Relaxed point defects in Ti3AuCl5 (Cm)

Each is one defect in a periodic cell, named by the atoms that it adds and removes. Nearby atoms may have rearranged, and its site needn't be the most stable one. Unless it was free, the lattice is the bulk crystal's, which may come from another functional.

Au in place of one Ti atom (Au7Cl30Ti17, charge -3), loosely relaxed in r2SCAN+rVV10:
54
Lattice="0 -9.7417 0 -6.5631 -4.8709 -6.1594 3.7453 0 -12.3102" pbc="T T T"
Cl -2.814 -8.054 -16.855
Cl -2.877 -11.289 -16.844
Au -2.796 -4.817 -16.528
Cl -1.855 -13.006 -13.928
Cl 0.953 -11.333 -13.899
Cl -1.854 -9.743 -13.903
Cl 0.943 -8.097 -13.931
Cl -1.877 -6.506 -13.943
Cl 0.925 -4.84 -13.873
Ti -2.761 -11.389 -12.337
Ti 0.001 -9.73 -12.302
Ti -2.849 -8.147 -12.342
Ti 2.799 -8.039 -12.289
Ti -0.015 -6.494 -12.336
Ti -2.821 -4.883 -12.327
Ti 2.771 -4.799 -12.272
Ti 0.011 -3.23 -12.306
Ti 2.808 -1.568 -12.276
Cl -4.631 -11.408 -10.806
Cl -4.735 -8.16 -10.773
Cl -1.921 -6.536 -10.787
Cl -1.874 -3.264 -10.751
Cl 0.912 -8.092 -10.726
Cl 0.925 -1.606 -10.712
Au -1.881 -9.761 -10.36
Au -4.702 -4.89 -10.402
Au 0.878 -4.883 -10.358
Cl -0.708 -5.09 -8.203
Cl -3.863 -12.888 -7.856
Cl -1 -11.33 -7.822
Cl 1.872 -9.78 -7.754
Cl -0.951 -8.156 -7.839
Cl 1.969 -6.544 -7.786
Cl -3.729 -6.402 -7.76
Cl 1.863 -3.246 -7.791
Cl -3.783 -9.678 -7.694
Ti -4.769 -11.342 -6.155
Ti -1.839 -9.71 -6.174
Ti 0.927 -8.139 -6.215
Ti -1.757 -6.475 -6.227
Ti 0.896 -4.946 -6.226
Ti 0.859 -1.66 -6.186
Ti -4.677 -8.021 -6.13
Ti -4.601 -4.74 -6.139
Au -1.612 -3.823 -5.841
Cl -0.905 -8.135 -4.606
Cl -3.674 -6.407 -4.584
Cl -0.929 -1.499 -4.497
Cl -3.897 -3.125 -4.433
Au -3.751 -9.704 -4.252
Au -0.65 -5.26 -3.898
Cl -0.052 -6.413 -1.588
Cl 0.009 -3.175 -1.563
Cl 0.021 -9.684 -1.517

Au in place of one Ti atom (Au7Cl30Ti17, charge +2, atomic moments summing to 0.9 μB), loosely relaxed in r2SCAN+rVV10:
54
Lattice="0 -9.7417 0 -6.5631 -4.8709 -6.1594 3.7453 0 -12.3102" pbc="T T T"
Cl -2.874 -11.325 -16.898
Cl -2.814 -8.079 -16.885
Au -2.847 -4.856 -16.524
Cl -1.855 -12.999 -13.936
Cl 0.922 -11.351 -13.93
Cl -1.868 -9.737 -13.904
Cl 0.91 -8.107 -13.932
Cl -1.885 -6.494 -13.938
Cl 0.908 -4.841 -13.882
Ti -2.767 -11.377 -12.338
Ti -0.006 -9.746 -12.317
Ti -2.827 -8.131 -12.326
Ti 2.77 -8.114 -12.307
Ti -0.018 -6.476 -12.325
Ti -2.793 -4.87 -12.327
Ti 2.756 -4.813 -12.29
Ti -0.002 -3.229 -12.311
Ti 2.784 -1.59 -12.311
Cl -4.632 -11.394 -10.775
Cl -4.746 -8.129 -10.784
Cl -1.902 -6.51 -10.755
Cl 0.902 -8.11 -10.737
Cl -1.868 -3.251 -10.745
Cl 0.918 -1.612 -10.72
Au -1.883 -9.755 -10.383
Au -4.652 -4.856 -10.389
Au 0.885 -4.867 -10.366
Cl -0.764 -5.016 -8.054
Cl -3.82 -12.954 -7.773
Cl 1.914 -9.751 -7.767
Cl -0.91 -8.141 -7.809
Cl 1.963 -6.526 -7.792
Cl -3.715 -6.403 -7.757
Cl 1.844 -3.241 -7.76
Cl -0.971 -11.33 -7.742
Cl -3.769 -9.697 -7.73
Ti -4.763 -11.347 -6.18
Ti -1.845 -9.685 -6.18
Ti 0.984 -8.131 -6.205
Ti -4.674 -8.035 -6.162
Ti -1.704 -6.458 -6.248
Ti 0.916 -4.975 -6.223
Ti -4.769 -4.767 -6.169
Ti 0.914 -1.551 -6.177
Au -1.541 -3.764 -5.602
Cl -0.899 -8.102 -4.637
Cl -3.677 -6.405 -4.645
Cl -3.888 -3.186 -4.542
Cl -0.897 -1.456 -4.531
Au -3.743 -9.724 -4.281
Au -0.659 -5.305 -3.825
Cl -0.042 -9.712 -1.584
Cl -0.064 -6.457 -1.604
Cl -0.004 -3.2 -1.587

Au in place of one Ti atom (Au7Cl30Ti17, charge -2, atomic moments summing to 0.8 μB), loosely relaxed in r2SCAN+rVV10:
54
Lattice="0 -9.7417 0 -6.5631 -4.8709 -6.1594 3.7453 0 -12.3102" pbc="T T T"
Cl -2.918 -11.31 -16.856
Cl -2.818 -8.065 -16.865
Au -2.812 -4.84 -16.521
Cl -1.857 -13.008 -13.935
Cl 0.945 -11.343 -13.911
Cl -1.86 -9.746 -13.908
Cl 0.922 -8.115 -13.933
Cl -1.883 -6.51 -13.943
Cl 0.911 -4.852 -13.878
Ti -2.755 -11.388 -12.338
Ti -0.012 -9.742 -12.308
Ti -2.842 -8.151 -12.339
Ti 2.765 -8.087 -12.283
Ti -0.024 -6.504 -12.337
Ti -2.814 -4.882 -12.328
Ti 2.752 -4.807 -12.275
Ti 0.005 -3.237 -12.313
Ti 2.801 -1.583 -12.291
Cl -4.617 -11.398 -10.792
Cl -4.735 -8.145 -10.777
Cl -1.921 -6.537 -10.782
Cl -1.873 -3.264 -10.75
Cl 0.89 -8.108 -10.725
Cl 0.921 -1.614 -10.719
Au -1.881 -9.766 -10.357
Au -4.681 -4.886 -10.391
Au 0.867 -4.887 -10.361
Cl -0.708 -5.064 -8.187
Cl -3.859 -12.889 -7.811
Cl -0.981 -11.313 -7.801
Cl 1.889 -9.77 -7.758
Cl -0.908 -8.124 -7.834
Cl 1.973 -6.534 -7.78
Cl -3.719 -6.4 -7.754
Cl 1.862 -3.246 -7.786
Cl -3.774 -9.686 -7.707
Ti -1.8 -9.655 -6.181
Ti 0.97 -8.132 -6.204
Ti -1.733 -6.455 -6.222
Ti 0.901 -4.947 -6.218
Ti 0.892 -1.632 -6.192
Ti -4.82 -11.328 -6.149
Ti -4.675 -8.027 -6.132
Ti -4.642 -4.759 -6.145
Au -1.6 -3.802 -5.798
Cl -0.867 -8.106 -4.6
Cl -3.677 -6.401 -4.59
Cl -3.9 -3.118 -4.478
Cl -0.921 -1.482 -4.527
Au -3.733 -9.711 -4.273
Au -0.641 -5.245 -3.88
Cl -0.087 -6.446 -1.579
Cl 0.009 -3.191 -1.569
Cl 0.007 -9.7 -1.529

Au in place of one Cl atom (Au7Cl29Ti18, charge -2, atomic moments summing to 1.6 μB), relaxed in r2SCAN+rVV10:
54
Lattice="0 -9.7417 0 -6.5631 -4.8709 -6.1594 3.7453 0 -12.3102" pbc="T T T"
Cl -2.804 -7.979 -16.902
Au -2.802 -11.354 -16.627
Au -2.81 -4.667 -16.575
Cl 0.869 -8.131 -13.979
Cl -1.862 -12.987 -13.904
Cl 0.918 -11.367 -13.939
Cl -1.909 -9.748 -13.87
Cl -1.897 -6.489 -13.925
Cl 0.953 -4.866 -13.906
Ti 2.723 -8.115 -12.37
Ti -2.814 -11.385 -12.288
Ti -0.017 -9.76 -12.321
Ti -2.832 -8.111 -12.3
Ti -0.015 -6.506 -12.329
Ti -2.803 -4.868 -12.291
Ti 2.87 -4.763 -12.335
Ti 0.025 -3.257 -12.298
Ti 2.808 -1.562 -12.347
Cl -4.699 -11.381 -10.703
Cl 0.863 -8.165 -10.738
Cl -4.7 -8.12 -10.719
Cl -1.876 -6.492 -10.711
Cl -1.842 -3.266 -10.709
Cl 0.95 -1.618 -10.734
Au -1.893 -9.755 -10.355
Au 1.107 -4.971 -10.406
Au -4.693 -4.888 -10.352
Cl -3.707 -13.025 -7.842
Cl -0.921 -11.36 -7.785
Cl -3.738 -9.741 -7.777
Cl -0.921 -8.143 -7.772
Cl -3.715 -6.495 -7.807
Cl 1.868 -3.263 -7.764
Cl 1.887 -9.742 -7.711
Cl 1.875 -6.518 -7.73
Cl -0.907 -4.894 -7.74
Ti -4.635 -11.431 -6.227
Ti -1.891 -9.752 -6.155
Ti -4.682 -8.092 -6.182
Ti -1.852 -6.525 -6.169
Ti -4.659 -4.879 -6.188
Ti -1.841 -3.254 -6.186
Ti 0.936 -1.633 -6.159
Ti 0.933 -8.131 -6.13
Ti 0.94 -4.884 -6.134
Cl -0.965 -8.151 -4.566
Cl -3.736 -6.492 -4.58
Cl -3.673 -3.295 -4.602
Cl -0.948 -1.626 -4.584
Au -3.924 -9.842 -4.268
Au -0.937 -4.889 -4.208
Cl 0.022 -3.181 -1.677
Cl 0.015 -9.711 -1.635
Cl -0.005 -6.473 -1.628

Au in place of one Cl atom (Au7Cl29Ti18, charge -1, atomic moments summing to 2.4 μB), loosely relaxed in r2SCAN+rVV10:
54
Lattice="0 -9.7417 0 -6.5631 -4.8709 -6.1594 3.7453 0 -12.3102" pbc="T T T"
Cl -2.824 -8.006 -16.899
Au -2.796 -11.376 -16.645
Au -2.791 -4.635 -16.614
Cl 0.84 -8.13 -13.996
Cl -1.856 -12.99 -13.913
Cl 0.912 -11.359 -13.934
Cl -1.922 -9.752 -13.888
Cl -1.905 -6.49 -13.933
Cl 0.946 -4.869 -13.913
Ti 2.638 -8.091 -12.361
Ti -2.82 -11.391 -12.294
Ti -0.043 -9.748 -12.321
Ti -2.828 -8.115 -12.31
Ti -0.026 -6.51 -12.33
Ti -2.797 -4.87 -12.296
Ti 2.853 -4.788 -12.344
Ti 0.028 -3.259 -12.302
Ti 2.803 -1.569 -12.339
Cl -4.697 -11.393 -10.702
Cl 0.829 -8.161 -10.716
Cl -4.693 -8.119 -10.724
Cl -1.887 -6.5 -10.716
Cl -1.839 -3.268 -10.708
Cl 0.937 -1.615 -10.733
Au -1.906 -9.759 -10.362
Au 1.097 -4.975 -10.408
Au -4.685 -4.887 -10.356
Cl -3.699 -13.027 -7.814
Cl -0.922 -11.355 -7.783
Cl -3.737 -9.722 -7.779
Cl -0.92 -8.132 -7.765
Cl -3.718 -6.512 -7.804
Cl 1.871 -3.256 -7.772
Cl 1.891 -9.74 -7.72
Cl 1.876 -6.529 -7.746
Cl -0.902 -4.902 -7.747
Ti -4.581 -11.386 -6.206
Ti -1.888 -9.745 -6.151
Ti -4.704 -8.091 -6.179
Ti -1.861 -6.509 -6.169
Ti -4.62 -4.909 -6.174
Ti -1.817 -3.265 -6.176
Ti 0.94 -1.622 -6.161
Ti 0.938 -8.142 -6.137
Ti 0.952 -4.887 -6.145
Cl -0.95 -8.134 -4.567
Cl -3.729 -6.515 -4.571
Cl -3.653 -3.287 -4.592
Cl -0.935 -1.622 -4.573
Au -3.894 -9.806 -4.242
Au -0.924 -4.899 -4.208
Cl 0.008 -3.194 -1.673
Cl 0.023 -9.696 -1.612
Cl 0.022 -6.488 -1.609

Ti in place of one Au atom (Au5Cl30Ti19, charge +1, atomic moments summing to 1.7 μB), relaxed in r2SCAN+rVV10:
54
Lattice="0 -9.7417 0 -6.5631 -4.8709 -6.1594 3.7453 0 -12.3102" pbc="T T T"
Cl -2.819 -11.42 -16.872
Cl -2.852 -8.056 -16.797
Ti -2.401 -5.623 -16.364
Cl 0.887 -11.356 -13.962
Cl -1.89 -12.989 -13.937
Cl -1.895 -9.728 -13.884
Cl 0.947 -8.112 -13.92
Cl -1.879 -6.481 -13.924
Cl 0.947 -4.863 -13.873
Ti 2.782 -1.573 -12.395
Ti -2.822 -11.354 -12.316
Ti -0.002 -9.737 -12.315
Ti 2.865 -8.215 -12.304
Ti -2.84 -8.122 -12.293
Ti 0.02 -6.493 -12.299
Ti 2.81 -4.875 -12.282
Ti -2.827 -4.845 -12.287
Ti -0.006 -3.241 -12.307
Cl -4.688 -11.345 -10.717
Cl -4.707 -8.101 -10.713
Cl 0.988 -8.148 -10.72
Cl -1.867 -6.494 -10.727
Cl -1.869 -3.219 -10.718
Cl 0.978 -1.584 -10.734
Au -1.879 -9.739 -10.371
Au -4.704 -4.866 -10.371
Au 0.925 -4.873 -10.352
Cl -3.751 -12.939 -7.801
Cl -0.95 -8.1 -7.755
Cl 1.864 -6.472 -7.754
Cl 1.852 -3.233 -7.757
Cl -0.946 -11.331 -7.747
Cl -3.767 -9.708 -7.7
Cl 1.87 -9.739 -7.737
Cl -3.749 -6.476 -7.746
Cl -0.949 -4.841 -7.724
Ti -4.694 -11.357 -6.162
Ti -1.861 -6.461 -6.152
Ti -4.739 -4.816 -6.227
Ti -1.893 -9.717 -6.129
Ti -4.712 -8.073 -6.116
Ti 0.93 -8.099 -6.143
Ti 0.922 -4.858 -6.135
Ti -1.897 -3.219 -6.145
Ti 0.926 -1.611 -6.149
Cl -0.957 -8.085 -4.554
Cl -3.822 -3.255 -4.58
Cl -0.955 -1.605 -4.557
Cl -3.795 -6.421 -4.49
Au -3.779 -9.738 -4.197
Au -0.955 -4.849 -4.196
Cl 0.003 -9.748 -1.678
Cl -0.011 -6.505 -1.588
Cl -0.008 -3.249 -1.603

Ti in place of one Au atom (Au5Cl30Ti19, charge +3), loosely relaxed in r2SCAN+rVV10:
54
Lattice="0 -9.7417 0 -6.5631 -4.8709 -6.1594 3.7453 0 -12.3102" pbc="T T T"
Cl -2.823 -8.062 -16.888
Cl -2.852 -11.449 -16.816
Ti -2.368 -13.839 -16.407
Cl -1.882 -13.009 -13.94
Cl 0.931 -11.379 -13.928
Cl -1.888 -9.752 -13.871
Cl 0.891 -8.115 -13.927
Cl -1.897 -6.483 -13.935
Cl 0.939 -4.895 -13.852
Ti 2.82 -8.236 -12.366
Ti 2.821 -1.584 -12.353
Ti -2.843 -11.368 -12.313
Ti 0.016 -9.747 -12.319
Ti -2.829 -8.114 -12.309
Ti -0.043 -6.505 -12.307
Ti -2.821 -4.889 -12.294
Ti 2.814 -4.822 -12.274
Ti 0.039 -3.25 -12.292
Cl 0.962 -8.147 -10.751
Cl -4.697 -11.371 -10.714
Cl -4.699 -8.139 -10.73
Cl -1.886 -6.505 -10.716
Cl -1.868 -3.25 -10.75
Cl 0.984 -1.592 -10.733
Au -1.872 -9.757 -10.396
Au -4.702 -4.889 -10.388
Au 0.93 -4.891 -10.357
Cl -0.94 -11.367 -7.75
Cl 1.856 -6.502 -7.754
Cl 1.859 -3.274 -7.757
Cl -3.755 -13.011 -7.726
Cl -3.765 -9.772 -7.687
Cl 1.87 -9.741 -7.721
Cl -0.94 -8.159 -7.747
Cl -3.727 -6.537 -7.746
Cl -0.963 -4.888 -7.694
Ti -4.816 -4.915 -6.203
Ti 0.937 -1.656 -6.163
Ti -4.686 -11.389 -6.124
Ti -1.896 -9.763 -6.124
Ti -4.7 -8.13 -6.148
Ti 0.932 -8.11 -6.143
Ti -1.858 -6.559 -6.143
Ti 0.92 -4.89 -6.135
Ti -1.845 -3.223 -6.14
Cl -0.952 -8.148 -4.55
Cl -3.795 -6.487 -4.589
Cl -0.943 -1.635 -4.556
Cl -3.805 -3.333 -4.503
Au -3.787 -9.759 -4.184
Au -0.97 -4.893 -4.211
Cl -0.01 -9.765 -1.693
Cl -0.007 -6.493 -1.551
Cl -0.007 -3.26 -1.605

Ti in place of one Au atom (Au5Cl30Ti19, charge -1), loosely relaxed in r2SCAN+rVV10:
54
Lattice="0 -9.7417 0 -6.5631 -4.8709 -6.1594 3.7453 0 -12.3102" pbc="T T T"
Cl -2.821 -11.398 -16.857
Cl -2.808 -8.029 -16.797
Ti -2.434 -5.535 -16.515
Cl 0.87 -11.35 -13.961
Cl -1.896 -6.447 -13.952
Cl -1.899 -12.988 -13.923
Cl -1.89 -9.72 -13.869
Cl 0.951 -8.11 -13.908
Cl 0.941 -4.864 -13.863
Ti 2.813 -1.624 -12.375
Ti -2.818 -11.354 -12.306
Ti 0.005 -9.721 -12.312
Ti 2.875 -8.221 -12.259
Ti -2.822 -8.092 -12.302
Ti 0 -6.497 -12.311
Ti 2.807 -4.864 -12.286
Ti -2.826 -4.848 -12.285
Ti -0.008 -3.235 -12.307
Cl -4.697 -11.344 -10.714
Cl -4.696 -8.101 -10.716
Cl 0.979 -8.146 -10.717
Cl -1.873 -6.482 -10.724
Cl -1.872 -3.226 -10.717
Cl 0.981 -1.589 -10.743
Au -1.876 -9.728 -10.362
Au 0.924 -4.869 -10.352
Au -4.706 -4.859 -10.345
Cl -3.733 -12.923 -7.804
Cl -3.747 -6.511 -7.769
Cl 1.861 -3.229 -7.752
Cl -0.938 -11.335 -7.743
Cl -3.753 -9.73 -7.709
Cl 1.867 -9.72 -7.714
Cl -0.947 -8.097 -7.747
Cl 1.862 -6.471 -7.74
Cl -0.943 -4.848 -7.714
Ti -4.718 -11.359 -6.162
Ti -1.886 -6.462 -6.153
Ti -4.711 -4.864 -6.209
Ti -1.889 -3.23 -6.15
Ti -1.887 -9.717 -6.129
Ti -4.707 -8.107 -6.148
Ti 0.922 -8.092 -6.132
Ti 0.928 -4.851 -6.13
Ti 0.931 -1.61 -6.142
Cl -0.963 -8.086 -4.554
Cl -3.815 -3.269 -4.59
Cl -0.963 -1.613 -4.56
Cl -3.843 -6.459 -4.496
Au -3.779 -9.737 -4.2
Au -0.964 -4.856 -4.188
Cl 0.008 -9.757 -1.655
Cl -0.019 -6.506 -1.578
Cl 0.004 -3.279 -1.624

Ti in place of one Au atom (Au5Cl30Ti19, charge +2, atomic moments summing to 1 μB), loosely relaxed in r2SCAN+rVV10:
54
Lattice="0 -9.7417 0 -6.5631 -4.8709 -6.1594 3.7453 0 -12.3102" pbc="T T T"
Cl -2.83 -8.09 -16.885
Cl -2.834 -11.43 -16.813
Ti -2.452 -13.918 -16.31
Cl 0.887 -8.121 -13.958
Cl -1.874 -12.988 -13.916
Cl 0.948 -11.365 -13.903
Cl -1.883 -9.753 -13.876
Cl -1.88 -6.475 -13.94
Cl 0.941 -4.872 -13.868
Ti 2.784 -8.178 -12.398
Ti -2.83 -11.359 -12.295
Ti -0.002 -9.747 -12.316
Ti -2.821 -8.12 -12.308
Ti 0.001 -6.495 -12.313
Ti -2.81 -4.887 -12.288
Ti 2.793 -4.886 -12.284
Ti 0.017 -3.239 -12.279
Ti 2.875 -1.537 -12.318
Cl -4.7 -11.377 -10.705
Cl 0.964 -8.153 -10.748
Cl -4.695 -8.123 -10.721
Cl -1.862 -6.506 -10.721
Cl -1.874 -3.247 -10.716
Cl 1.001 -1.577 -10.72
Au -1.87 -9.751 -10.37
Au -4.693 -4.893 -10.377
Au 0.928 -4.881 -10.347
Cl -0.94 -11.376 -7.757
Cl -0.942 -8.159 -7.761
Cl -3.746 -6.528 -7.774
Cl 1.865 -6.506 -7.75
Cl 1.866 -3.261 -7.767
Cl -3.765 -13.022 -7.725
Cl -3.769 -9.773 -7.705
Cl 1.894 -9.743 -7.736
Cl -0.941 -4.899 -7.711
Ti -4.709 -8.129 -6.162
Ti -1.87 -6.555 -6.159
Ti -4.818 -4.941 -6.21
Ti 0.939 -1.64 -6.163
Ti -4.697 -11.396 -6.131
Ti -1.902 -9.774 -6.137
Ti 0.927 -8.13 -6.142
Ti 0.946 -4.879 -6.138
Ti -1.851 -3.25 -6.138
Cl -0.961 -8.149 -4.563
Cl -3.81 -6.488 -4.595
Cl -0.945 -1.642 -4.557
Cl -3.827 -3.329 -4.498
Au -3.784 -9.756 -4.202
Au -0.962 -4.907 -4.223
Cl -0.016 -9.748 -1.694
Cl -0.002 -6.493 -1.589
Cl -0.026 -3.262 -1.593

Ti in place of one Cl atom (Au6Cl29Ti19, charge +1, atomic moments summing to 1.7 μB), relaxed in r2SCAN+rVV10:
54
Lattice="0 -9.7417 0 -6.5631 -4.8709 -6.1594 3.7453 0 -12.3102" pbc="T T T"
Cl -2.838 -8.082 -16.914
Au -2.878 -4.831 -16.479
Ti -2.333 -11.82 -16.389
Cl -1.863 -12.966 -13.954
Cl 0.904 -8.117 -13.961
Cl 0.926 -11.369 -13.95
Cl -1.894 -9.741 -13.925
Cl -1.881 -6.475 -13.931
Cl 0.977 -4.872 -13.887
Ti 2.792 -8.054 -12.373
Ti 2.779 -1.623 -12.371
Ti -2.819 -11.359 -12.32
Ti 0.007 -9.755 -12.337
Ti -2.827 -8.095 -12.329
Ti 0.015 -6.488 -12.337
Ti -2.816 -4.873 -12.31
Ti 2.908 -4.938 -12.323
Ti 0.028 -3.249 -12.319
Cl 0.936 -8.116 -10.768
Cl -1.857 -3.253 -10.754
Cl -4.698 -11.356 -10.748
Cl -4.697 -8.104 -10.749
Cl -1.863 -6.486 -10.744
Cl 0.944 -1.619 -10.745
Au -1.879 -9.736 -10.404
Au 1.074 -4.95 -10.396
Au -4.699 -4.871 -10.382
Cl -3.75 -13.018 -7.799
Cl -0.94 -11.349 -7.784
Cl -3.731 -9.694 -7.785
Cl -0.944 -8.102 -7.773
Cl 1.873 -6.494 -7.781
Cl 1.862 -3.239 -7.776
Cl 1.873 -9.73 -7.726
Cl -3.766 -6.47 -7.748
Cl -0.945 -4.863 -7.717
Ti -4.708 -11.343 -6.296
Ti -1.877 -9.738 -6.183
Ti -4.7 -8.112 -6.172
Ti 0.922 -8.11 -6.157
Ti -1.894 -6.491 -6.162
Ti 0.935 -4.858 -6.162
Ti -1.88 -3.211 -6.172
Ti 0.924 -1.614 -6.173
Ti -4.719 -4.851 -6.134
Cl -0.973 -8.124 -4.587
Cl -3.779 -6.489 -4.574
Cl -3.791 -3.212 -4.562
Cl -0.96 -1.601 -4.587
Au -3.905 -9.799 -4.225
Au -0.966 -4.858 -4.231
Cl 0.002 -6.49 -1.703
Cl 0 -9.725 -1.588
Cl 0.002 -3.248 -1.634

Ti in place of one Cl atom (Au6Cl29Ti19, charge +3), loosely relaxed in r2SCAN+rVV10:
54
Lattice="0 -9.7417 0 -6.5631 -4.8709 -6.1594 3.7453 0 -12.3102" pbc="T T T"
Cl -2.839 -8.095 -16.956
Cl -2.866 -11.344 -16.914
Au -2.863 -4.885 -16.562
Cl -1.885 -12.975 -13.956
Cl 0.941 -8.156 -13.975
Cl -1.91 -6.489 -13.967
Cl 0.872 -4.894 -13.967
Cl -1.87 -9.75 -13.928
Ti -2.805 -11.364 -12.354
Ti 0.006 -9.772 -12.387
Ti -2.799 -8.113 -12.353
Ti -0.027 -6.55 -12.381
Ti 2.805 -4.845 -12.372
Ti 0.035 -3.126 -12.409
Ti 2.729 -1.597 -12.378
Ti 2.794 -8.124 -12.339
Ti -2.835 -4.868 -12.345
Cl 0.917 -8.135 -10.785
Cl -1.866 -6.484 -10.779
Cl -1.861 -3.263 -10.802
Cl 0.921 -1.6 -10.783
Cl -4.654 -11.349 -10.731
Cl -4.64 -8.124 -10.733
Au 0.899 -4.849 -10.506
Au -1.84 -9.744 -10.432
Au -4.66 -4.858 -10.372
Cl 1.854 -6.494 -7.753
Cl 1.854 -3.244 -7.772
Cl -3.738 -12.976 -7.679
Cl -0.953 -11.359 -7.663
Cl -3.734 -9.739 -7.684
Cl 1.836 -9.735 -7.709
Cl -0.952 -8.127 -7.711
Cl -3.736 -6.481 -7.747
Cl -0.94 -4.866 -7.668
Ti -4.682 -11.314 -6.114
Ti -1.917 -9.733 -6.07
Ti -4.663 -8.116 -6.145
Ti 0.935 -8.107 -6.129
Ti -1.895 -6.503 -6.132
Ti -4.69 -4.889 -6.132
Ti 0.972 -4.853 -6.144
Ti -1.864 -3.268 -6.078
Ti 0.959 -1.64 -6.129
Cl -3.768 -6.516 -4.554
Cl -0.938 -8.098 -4.536
Cl -3.805 -3.253 -4.471
Cl -0.915 -1.597 -4.463
Au -3.742 -9.798 -4.071
Au -0.897 -4.925 -4.148
Ti -2.183 -2.773 -2.571
Cl 0.043 -3.195 -1.691
Cl 0.014 -9.73 -1.575
Cl 0.02 -6.484 -1.615

Ti in place of one Cl atom (Au6Cl29Ti19, charge -1), loosely relaxed in r2SCAN+rVV10:
54
Lattice="0 -9.7417 0 -6.5631 -4.8709 -6.1594 3.7453 0 -12.3102" pbc="T T T"
Cl -2.813 -8.039 -16.889
Ti -2.691 -11.482 -16.578
Au -2.829 -4.668 -16.535
Cl -1.87 -12.972 -13.885
Cl 0.917 -11.362 -13.914
Cl -1.916 -9.743 -13.858
Cl 0.867 -8.122 -13.946
Cl -1.897 -6.481 -13.89
Cl 0.941 -4.873 -13.874
Ti 2.765 -8.039 -12.386
Ti -2.813 -11.376 -12.259
Ti -0.006 -9.757 -12.291
Ti -2.827 -8.096 -12.269
Ti 0 -6.51 -12.31
Ti -2.804 -4.871 -12.261
Ti 2.916 -4.878 -12.33
Ti 0.025 -3.246 -12.283
Ti 2.799 -1.605 -12.335
Cl -4.701 -11.374 -10.689
Cl -4.699 -8.114 -10.692
Cl 0.924 -8.128 -10.73
Cl -1.855 -6.487 -10.693
Cl -1.835 -3.264 -10.688
Cl 0.962 -1.62 -10.709
Au 1.16 -4.995 -10.37
Au -1.881 -9.745 -10.334
Au -4.702 -4.885 -10.326
Cl -3.721 -13.031 -7.808
Cl -3.736 -9.711 -7.759
Cl -3.74 -6.483 -7.766
Cl -0.929 -11.361 -7.745
Cl 1.879 -9.741 -7.672
Cl -0.932 -8.12 -7.739
Cl 1.881 -6.515 -7.71
Cl -0.921 -4.882 -7.69
Cl 1.867 -3.253 -7.721
Ti -4.718 -11.413 -6.263
Ti -4.706 -8.096 -6.17
Ti -4.679 -4.854 -6.164
Ti -1.885 -9.749 -6.145
Ti 0.921 -8.127 -6.104
Ti -1.894 -6.506 -6.141
Ti 0.934 -4.873 -6.107
Ti -1.872 -3.239 -6.142
Ti 0.924 -1.628 -6.122
Cl -0.989 -8.139 -4.55
Cl -3.778 -6.487 -4.57
Cl -3.778 -3.235 -4.582
Cl -0.971 -1.618 -4.55
Au -3.957 -9.841 -4.226
Au -0.969 -4.88 -4.185
Cl -0.01 -6.472 -1.71
Cl 0.013 -9.728 -1.602
Cl 0.013 -3.208 -1.637

Ti in place of one Cl atom (Au6Cl29Ti19, charge +2, atomic moments summing to 0.8 μB), loosely relaxed in r2SCAN+rVV10:
54
Lattice="0 -9.7417 0 -6.5631 -4.8709 -6.1594 3.7453 0 -12.3102" pbc="T T T"
Cl -2.845 -11.344 -16.897
Cl -2.828 -8.113 -16.918
Au -2.844 -4.868 -16.538
Cl 0.947 -8.183 -13.972
Cl -1.907 -6.502 -13.951
Cl 0.9 -4.904 -13.969
Cl -1.855 -12.985 -13.939
Cl -1.85 -9.775 -13.924
Ti 0.033 -9.816 -12.38
Ti -0.015 -6.576 -12.357
Ti 0.047 -3.104 -12.38
Ti -2.81 -11.373 -12.348
Ti -2.821 -8.139 -12.346
Ti 2.8 -8.107 -12.324
Ti -2.882 -4.886 -12.326
Ti 2.809 -4.854 -12.344
Ti 2.777 -1.605 -12.335
Cl 0.919 -8.159 -10.756
Cl -1.885 -6.504 -10.752
Cl -1.868 -3.259 -10.771
Cl -4.667 -11.344 -10.727
Cl -4.671 -8.118 -10.736
Cl 0.937 -1.613 -10.747
Au 0.889 -4.851 -10.489
Au -1.845 -9.759 -10.429
Au -4.689 -4.865 -10.364
Cl -3.745 -6.476 -7.757
Cl 1.865 -6.485 -7.775
Cl 1.852 -3.247 -7.791
Cl -3.752 -12.982 -7.716
Cl -0.951 -11.355 -7.704
Cl -3.737 -9.732 -7.719
Cl 1.839 -9.734 -7.741
Cl -0.958 -8.121 -7.746
Cl -0.94 -4.867 -7.709
Ti -1.888 -6.495 -6.154
Ti 0.958 -4.859 -6.16
Ti 0.958 -1.628 -6.156
Ti -4.68 -11.319 -6.136
Ti -1.906 -9.724 -6.105
Ti -4.654 -8.115 -6.136
Ti 0.929 -8.097 -6.145
Ti -4.694 -4.889 -6.138
Ti -1.861 -3.264 -6.101
Cl -3.756 -6.491 -4.55
Cl -0.946 -8.093 -4.547
Cl -3.797 -3.22 -4.497
Cl -0.928 -1.575 -4.49
Au -0.906 -4.912 -4.166
Au -3.755 -9.766 -4.109
Ti -2.219 -2.661 -2.468
Cl 0.056 -3.234 -1.684
Cl -0.002 -9.739 -1.577
Cl 0.014 -6.483 -1.621
